Relaxed crystal structures

CaTiN2 (P4/nmm), relaxed in rev-vdW-DF2:
{"group": "P4/nmm", "origin": 2, "cell": {"a": 3.778, "c": 7.502}, "sites": [["Ca", "2c", 0.25, 0.25, 0.8491], ["Ti", "2c", 0.25, 0.25, 0.4077], ["N", "2c", 0.25, 0.25, 0.1625], ["N", "2b", 0.75, 0.25, 0.5]]}

Ti2N2IBr (Pmm2), relaxed in rev-vdW-DF2:
{"group": "Pmm2", "cell": {"a": 3.437, "b": 3.943, "c": 8.667}, "sites": [["Ti", "1a", 0, 0, 0.081], ["Ti", "1d", 0.5, 0.5, 0.9166], ["N", "1b", 0, 0.5, 0.0393], ["N", "1c", 0.5, 0, 0.9597], ["I", "1c", 0.5, 0, 0.336], ["Br", "1b", 0, 0.5, 0.6869]]}

Ti2N2IBr (Pmmn), relaxed in rev-vdW-DF2:
{"group": "Pmmn", "origin": 2, "cell": {"a": 3.436, "b": 3.943, "c": 17.353}, "sites": [["Ti", "2a", 0.25, 0.25, 0.0404], ["N", "2b", 0.25, 0.75, 0.0204], ["I", "2b", 0.25, 0.75, 0.832], ["Ti", "2a", 0.25, 0.25, 0.5416], ["N", "2b", 0.25, 0.75, 0.5194], ["Br", "2b", 0.25, 0.75, 0.3438]]}

Ti2N2ICl (Pmm2), relaxed in rev-vdW-DF2:
{"group": "Pmm2", "cell": {"a": 3.387, "b": 3.946, "c": 8.403}, "sites": [["Ti", "1a", 0, 0, 0.0845], ["Ti", "1d", 0.5, 0.5, 0.9122], ["N", "1b", 0, 0.5, 0.0427], ["N", "1c", 0.5, 0, 0.956], ["I", "1c", 0.5, 0, 0.3481], ["Cl", "1b", 0, 0.5, 0.6939]]}

Ti2N2ICl (P21/m), relaxed in rev-vdW-DF2:
{"group": "P2_1/m", "cell": {"a": 7.858, "b": 3.392, "c": 8.663, "beta": 93.02}, "sites": [["Ti", "2e", 0.1294, 0.25, 0.0858], ["Ti", "2e", 0.6305, 0.25, 0.0833], ["N", "2e", 0.3767, 0.25, 0.0412], ["N", "2e", 0.878, 0.25, 0.0408], ["I", "2e", 0.3518, 0.25, 0.6607], ["Cl", "2e", 0.8602, 0.25, 0.7024]]}

Ti2N2ICl (P21/m), relaxed in r2SCAN:
{"group": "P2_1/m", "cell": {"a": 7.833, "b": 3.403, "c": 9.042, "beta": 93.92}, "sites": [["Ti", "2e", 0.1315, 0.25, 0.0822], ["Ti", "2e", 0.6316, 0.25, 0.0824], ["N", "2e", 0.3772, 0.25, 0.0357], ["N", "2e", 0.8786, 0.25, 0.0381], ["I", "2e", 0.3489, 0.25, 0.6722], ["Cl", "2e", 0.8523, 0.25, 0.7152]]}

MgTiN2 (R-3m), relaxed in rev-vdW-DF2:
{"group": "R-3m", "cell": {"a": 3.013, "c": 14.955}, "sites": [["Mg", "3a", 0, 0, 0], ["Ti", "3b", 0, 0, 0.5], ["N", "6c", 0, 0, 0.2431]]}
